Relaxed crystal structures

KRuBr6 (F-43m), relaxed in r2SCAN:
{"group": "F-43m", "cell": {"a": 10.342}, "sites": [["K", "4a", 0, 0, 0], ["Ru", "4c", 0.25, 0.25, 0.25], ["Br", "24g", 0.011, 0.25, 0.25]]}

K2SnBr6 (P21/c), relaxed in r2SCAN:
{"group": "P2_1/n", "cell": {"a": 7.462, "b": 7.71, "c": 10.548, "beta": 90.52}, "sites": [["Sn", "2a", 0, 0, 0], ["K", "4e", 0.9807, 0.5681, 0.2513], ["Br", "4e", 0.0725, 0.9946, 0.2435], ["Br", "4e", 0.7149, 0.8062, 0.0388], ["Br", "4e", 0.807, 0.2825, 0.0325]]}

KLi3Br4 (Pmn21), relaxed in r2SCAN:
{"group": "Pmn2_1", "cell": {"a": 9.322, "b": 7.232, "c": 6.969}, "sites": [["K", "2a", 0, 0.8061, 0], ["Li", "4b", 0.2524, 0.3322, 0.0058], ["Li", "2a", 0.5, 0.8074, 0.0176], ["Br", "4b", 0.2932, 0.6455, 0.8607], ["Br", "2a", 0, 0.2368, 0.8768], ["Br", "2a", 0.5, 0.1579, 0.9679]]}

KLi4Br5 (I-4), relaxed in r2SCAN:
{"group": "I-4", "cell": {"a": 9.458, "c": 6.356}, "sites": [["K", "2a", 0, 0, 0], ["Li", "8g", 0.1874, 0.405, 1.0085], ["Br", "8g", 0.1263, 0.2318, 0.305], ["Br", "2d", 0, 0.5, 0.75]]}

KAg4Br5 (I-4), relaxed in r2SCAN:
{"group": "I-4", "cell": {"a": 9.964, "c": 6.695}, "sites": [["K", "2a", 0, 0, 0], ["Ag", "8g", 0.1845, 0.4033, 0.01], ["Br", "8g", 0.1212, 0.2225, 0.2932], ["Br", "2d", 0, 0.5, 0.75]]}

KLi4Br5 (Cc), relaxed in r2SCAN:
{"group": "Cc", "cell": {"a": 14.223, "b": 7.524, "c": 11.321, "beta": 110.29}, "sites": [["K", "4a", 0.994, 0.3186, 0.003], ["Li", "4a", 0.2082, 0.3264, 0.3921], ["Li", "4a", 0.4036, 0.3513, 0.7898], ["Li", "4a", 0.6256, 0.3335, 0.1903], ["Li", "4a", 0.8068, 0.3141, 0.5681], ["Br", "4a", 0.1704, 0.3452, 0.8926], ["Br", "4a", 0.3262, 0.3442, 0.2687], ["Br", "4a", 0.5727, 0.3768, 0.7624], ["Br", "4a", 0.7816, 0.344, 0.1077], ["Br", "4a", 0.964, 0.2647, 0.5155]]}

Cs3KBr4 (I-43m), relaxed in r2SCAN:
{"group": "I-43m", "cell": {"a": 8.542}, "sites": [["K", "2a", 0, 0, 0], ["Cs", "6b", 0, 0.5, 0.5], ["Br", "8c", 0.2358, 0.2358, 0.2358]]}

KNaCaBr4 (Imma), relaxed in r2SCAN:
{"group": "Imma", "cell": {"a": 8.753, "b": 8.742, "c": 13.348}, "sites": [["Ca", "4a", 0, 0, 0], ["Na", "4d", 0.25, 0.25, 0.75], ["K", "4e", 0, 0.25, 0.3631], ["Br", "8h", 0, 0.9768, 0.2157], ["Br", "8i", 0.2233, 0.25, 0.9872]]}

KNaPbBr4 (Imma), relaxed in r2SCAN:
{"group": "Imma", "cell": {"a": 8.829, "b": 9.036, "c": 13.435}, "sites": [["Pb", "4a", 0, 0, 0], ["Na", "4d", 0.25, 0.25, 0.75], ["K", "4e", 0, 0.25, 0.3609], ["Br", "8h", 0, 0.9714, 0.2242], ["Br", "8i", 0.2337, 0.25, 0.9822]]}

KTlPbBr4 (Imma), relaxed in r2SCAN:
{"group": "Imma", "cell": {"a": 8.834, "b": 9.051, "c": 14.652}, "sites": [["Pb", "4a", 0, 0, 0], ["Tl", "4d", 0.25, 0.25, 0.75], ["K", "4e", 0, 0.25, 0.3623], ["Br", "8h", 0, 1.0106, 0.2052], ["Br", "8i", 0.2358, 0.25, 0.985]]}

KLi4Br5 (P21), relaxed in r2SCAN:
{"group": "P2_1", "cell": {"a": 7.46, "b": 6.905, "c": 11.636, "beta": 109.08}, "sites": [["K", "2a", 0.7191, 0.985, 0.7922], ["Li", "2a", 0.9183, 0.0041, 0.2189], ["Li", "2a", 0.127, -0.0131, 0.5839], ["Li", "2a", 0.3377, 1.0037, -0.0038], ["Li", "2a", 0.5286, 0.9952, 0.3898], ["Br", "2a", 0.7527, 0.4608, 0.8095], ["Br", "2a", 0.8656, 0.3665, 0.209], ["Br", "2a", 0.1466, 0.3578, 0.5948], ["Br", "2a", 0.3373, 0.3619, 0.9585], ["Br", "2a", 0.5876, 0.3417, 0.4532]]}

KLi4Br5 (Cc), relaxed in r2SCAN:
{"group": "Cc", "cell": {"a": 7.291, "b": 22.204, "c": 8.654, "beta": 125.94}, "sites": [["K", "4a", 0.993, 0.8901, 0.99], ["Li", "4a", 0.0545, 0.1059, 1.0199], ["Li", "4a", 0.0352, 0.2905, -0.0006], ["Li", "4a", 1.0479, 0.4948, 1.0177], ["Li", "4a", 1.0151, 0.694, 0.9795], ["Br", "4a", 0.331, 0.907, 0.4359], ["Br", "4a", 0.3409, 0.1068, 0.3822], ["Br", "4a", 0.277, 0.3014, 0.374], ["Br", "4a", 0.2754, 0.4812, 0.3825], ["Br", "4a", 0.21, 0.7284, 0.3168]]}

KLi3Br4 (P63mc), relaxed in r2SCAN:
{"group": "P6_3mc", "cell": {"a": 8.893, "c": 7.04}, "sites": [["K", "2b", "1/3", "2/3", 0], ["Li", "6c", 0.1584, 0.8416, 0.4943], ["Br", "2b", "1/3", "2/3", 0.4521], ["Br", "6c", 0.145, 0.855, 0.8517]]}
